Relaxed structures: R-3c IrF3(01-12) on Pnma LaRhO3(110)

2 cells of IrF3(01-12) on 1 of LaRhO3(110), with [01-1-1] along [001]; the film is strained by +3.2% and −0.4% in the plane and −0.3% along its normal. The learned potential PET-MAD placed the film on the substrate, for up to three pairs of terminations. DFT then relaxed up to 6 Å on each side of the interface, with the rest of the substrate held and the rest of the film rigid, and the same atoms of each slab alone.

The interface (72 F, 24 Ir, 20 La, 60 O and 20 Rh atoms), relaxed in r2SCAN+rVV10:
196
Lattice="5.5137 0 0 0 9.7387 0 0 0 57.6" pbc="T T F"
O 1.539 5.68 6.74
Rh 0.21 6.913 6.736
O 0.368 8.795 6.905
La 5.509 3.323 7.125
O 4.051 1.091 7.345
O 1.341 1.518 7.332
O 3.324 3.775 7.385
La 2.811 8.91 7.523
O 4.046 6.736 7.625
Rh 2.7 5.397 8.337
Rh 0.072 0.422 8.362
O 1.062 4.32 9.018
La 2.741 2.343 9.214
O 2.105 7.171 9.317
O 1.748 0.129 9.546
O 5.099 2.085 9.531
O 4.41 8.938 9.574
La 5.365 6.788 9.805
O 3.853 4.762 9.981
Rh 0.015 3.713 10.687
Rh 2.739 8.556 10.688
O 1.68 2.713 11.376
La 0.083 0.633 11.558
O 0.537 5.375 11.733
O 3.834 7.25 11.84
O 1.078 8.216 11.838
O 3.294 0.352 11.945
La 2.84 5.094 12.12
O 4.436 3.012 12.299
Rh 2.757 2.023 12.997
Rh 0 6.893 12.997
O 1.078 1.034 13.695
La 2.674 8.691 13.873
O 2.22 3.695 14.048
O 4.436 5.569 14.155
O 1.679 6.535 14.153
O 4.977 8.41 14.26
La 5.431 3.414 14.435
O 3.834 1.332 14.614
Rh 0 0.343 15.312
Rh 2.757 5.212 15.312
O 1.679 9.093 16.009
La 0.083 7.011 16.188
O 0.537 2.014 16.363
O 3.834 3.889 16.47
O 1.078 4.855 16.468
O 3.294 6.73 16.575
La 2.84 1.734 16.75
O 4.436 9.39 16.928
Rh 0 3.532 17.626
Rh 2.757 8.401 17.626
O 1.078 7.412 18.324
La 2.674 5.33 18.503
O 2.22 0.334 18.678
O 4.436 2.209 18.785
O 1.679 3.175 18.783
O 4.977 5.05 18.89
La 5.431 0.053 19.065
O 3.834 7.71 19.243
Rh 2.757 1.852 19.941
Rh 0 6.721 19.941
O 1.679 5.732 20.639
La 0.083 3.65 20.818
O 0.537 8.392 20.993
O 3.834 0.529 21.099
O 1.078 1.495 21.098
O 3.294 3.369 21.204
La 2.84 8.112 21.38
O 4.436 6.03 21.558
Rh 0 0.172 22.256
Rh 2.757 5.041 22.256
O 1.078 4.052 22.954
La 2.674 1.97 23.133
O 2.22 6.712 23.308
O 4.436 8.587 23.414
O 1.679 9.553 23.413
O 4.994 1.649 23.566
La 5.44 6.445 23.662
O 3.855 4.29 23.817
Rh 0.019 3.354 24.575
Rh 2.74 8.245 24.61
O 1.734 2.449 25.226
La 5.449 0.17 25.533
O 0.465 5.051 25.573
O 3.922 6.875 25.577
O 1.033 7.843 25.636
La 2.792 4.819 25.859
O 3.097 0.017 26.005
O 4.433 2.703 26.193
Rh 2.628 1.863 26.924
Rh 5.457 6.603 26.9
O 0.978 0.974 27.438
O 1.765 6.409 27.742
O 4.861 8.193 27.751
O 2.07 3.541 27.863
O 4.305 5.239 27.892
La 2.555 8.756 28.139
La 5.32 2.807 28.303
O 3.445 1.207 28.952
Rh 2.673 5.249 28.952
F 0.654 0.047 29.533
F 0.676 5.009 29.637
F 1.159 2.531 30.529
F 3.933 3.428 30.496
F 1.223 7.393 30.509
F 3.925 8.151 30.534
Ir 2.939 1.659 30.938
Ir 2.916 6.476 31.116
Ir 0.182 8.975 31.211
Ir 0.184 4.15 31.331
F 4.672 0.905 31.644
F 1.968 0.041 31.681
F 1.919 4.914 31.944
F 4.647 5.752 31.868
F 2.583 2.372 32.878
F 5.279 3.175 33.021
F 2.644 7.416 33.049
F 5.325 8.067 32.989
F 3.4 0.011 34.132
F 0.643 0.803 34.123
F 3.38 4.869 34.191
F 0.622 5.704 34.191
Ir 2.376 1.623 34.75
Ir 5.122 4.065 34.802
Ir 2.375 6.515 34.789
Ir 5.127 8.932 34.776
F 4.118 2.434 35.395
F 1.361 3.269 35.393
F 4.118 7.303 35.395
F 1.361 8.139 35.393
F 4.894 0.073 36.573
F 2.144 0.761 36.573
F 4.894 4.942 36.573
F 2.144 5.63 36.573
F 0.179 2.441 37.746
F 0.179 7.311 37.746
F 2.927 3.273 37.754
F 2.927 8.143 37.754
Ir 1.92 1.634 38.364
Ir 4.678 4.069 38.365
Ir 1.92 6.504 38.364
Ir 4.678 8.938 38.365
F 0.913 -0.001 38.977
F 3.67 0.834 38.975
F 0.913 4.869 38.977
F 3.67 5.704 38.975
F 1.69 2.508 40.155
F 4.454 3.196 40.155
F 1.69 7.377 40.155
F 4.454 8.065 40.155
F 2.488 0.007 41.328
F 5.236 0.839 41.336
F 2.488 4.876 41.328
F 5.236 5.708 41.336
Ir 1.474 1.634 41.947
Ir 4.229 4.069 41.946
Ir 1.474 6.503 41.947
Ir 4.229 8.939 41.946
F 3.222 2.434 42.559
F 0.465 3.269 42.557
F 3.222 7.303 42.559
F 0.465 8.139 42.557
F 3.999 0.073 43.737
F 1.249 0.761 43.737
F 3.999 4.942 43.737
F 1.249 5.63 43.737
F 4.797 2.441 44.91
F 2.031 3.273 44.918
F 4.797 7.311 44.91
F 2.031 8.143 44.918
Ir 1.021 1.638 45.533
Ir 3.775 4.077 45.54
Ir 1.021 6.507 45.533
Ir 3.775 8.946 45.54
F 0.005 0.013 46.155
F 2.764 0.837 46.157
F 0.005 4.883 46.155
F 2.764 5.707 46.157
F 0.78 2.479 47.329
F 3.519 3.197 47.343
F 0.78 7.348 47.329
F 3.519 8.067 47.343
F 4.276 0.778 48.546
F 1.524 4.813 48.548
F 4.276 5.648 48.546
F 1.524 9.682 48.548
Ir 3.279 3.986 49.143
Ir 3.279 8.855 49.143
Ir 0.509 1.568 49.151
Ir 0.509 6.437 49.151
F 2.246 2.376 49.809
F 5.003 3.17 49.788
F 2.246 7.245 49.809
F 5.003 8.039 49.788
F 0.225 0.757 50.854
F 0.225 5.626 50.854

The strained slab of R-3c IrF3(01-12) alone (72 F and 24 Ir atoms), relaxed in r2SCAN+rVV10:
96
Lattice="5.5137 0 0 0 9.7387 0 0 0 34.56" pbc="T T F"
F 0.398 0.167 6.623
F 0.398 5.035 6.623
F 1.176 2.615 7.643
F 3.915 3.343 7.646
F 1.176 7.485 7.643
F 3.914 8.213 7.646
Ir 2.862 1.757 8.304
Ir 0.114 4.18 8.309
Ir 2.862 6.627 8.304
Ir 0.114 9.05 8.308
F 1.839 0.131 8.937
F 1.839 5.001 8.937
F 4.577 0.902 8.955
F 4.577 5.771 8.955
F 2.635 2.518 10.122
F 5.37 3.216 10.115
F 2.635 7.389 10.123
F 5.37 8.087 10.114
F 0.632 0.83 11.297
F 3.384 4.864 11.298
F 0.632 5.7 11.298
F 3.384 9.733 11.297
Ir 2.381 1.627 11.899
Ir 5.135 4.064 11.9
Ir 2.381 6.497 11.899
Ir 5.135 8.933 11.9
F 4.123 2.433 12.515
F 1.366 3.268 12.513
F 4.123 7.302 12.515
F 1.366 8.137 12.513
F 4.9 0.072 13.693
F 2.15 0.76 13.693
F 4.9 4.941 13.693
F 2.15 5.629 13.693
F 0.184 2.44 14.866
F 2.932 3.272 14.874
F 0.184 7.31 14.866
F 2.932 8.142 14.874
Ir 1.925 1.633 15.484
Ir 4.684 4.067 15.485
Ir 1.925 6.503 15.484
Ir 4.684 8.937 15.485
F 3.675 0.833 16.095
F 0.919 4.868 16.097
F 3.675 5.703 16.095
F 0.919 9.737 16.097
F 1.695 2.507 17.276
F 4.459 3.195 17.276
F 1.695 7.376 17.276
F 4.459 8.064 17.276
F 2.493 0.006 18.448
F 2.493 4.875 18.448
F 5.241 0.838 18.456
F 5.241 5.707 18.456
Ir 1.479 1.633 19.067
Ir 4.234 4.068 19.067
Ir 1.479 6.502 19.067
Ir 4.234 8.938 19.067
F 3.228 2.433 19.679
F 0.471 3.268 19.677
F 3.228 7.302 19.679
F 0.471 8.137 19.677
F 4.004 0.072 20.858
F 1.254 0.76 20.858
F 4.004 4.941 20.858
F 1.254 5.629 20.858
F 4.802 2.44 22.03
F 2.037 3.272 22.038
F 4.802 7.31 22.03
F 2.037 8.142 22.038
Ir 1.027 1.637 22.653
Ir 3.78 4.076 22.66
Ir 1.027 6.506 22.653
Ir 3.78 8.945 22.66
F 0.01 0.012 23.275
F 2.769 0.836 23.278
F 0.01 4.882 23.275
F 2.769 5.706 23.278
F 0.785 2.478 24.449
F 0.785 7.347 24.449
F 3.525 3.196 24.463
F 3.525 8.066 24.463
F 4.281 0.777 25.666
F 1.53 4.812 25.668
F 4.281 5.647 25.666
F 1.53 9.681 25.668
Ir 0.514 1.567 26.271
Ir 3.284 3.985 26.263
Ir 0.514 6.436 26.271
Ir 3.284 8.854 26.263
F 2.252 2.375 26.93
F 5.008 3.169 26.908
F 2.252 7.244 26.93
F 5.008 8.038 26.908
F 0.231 0.756 27.974
F 0.231 5.625 27.974
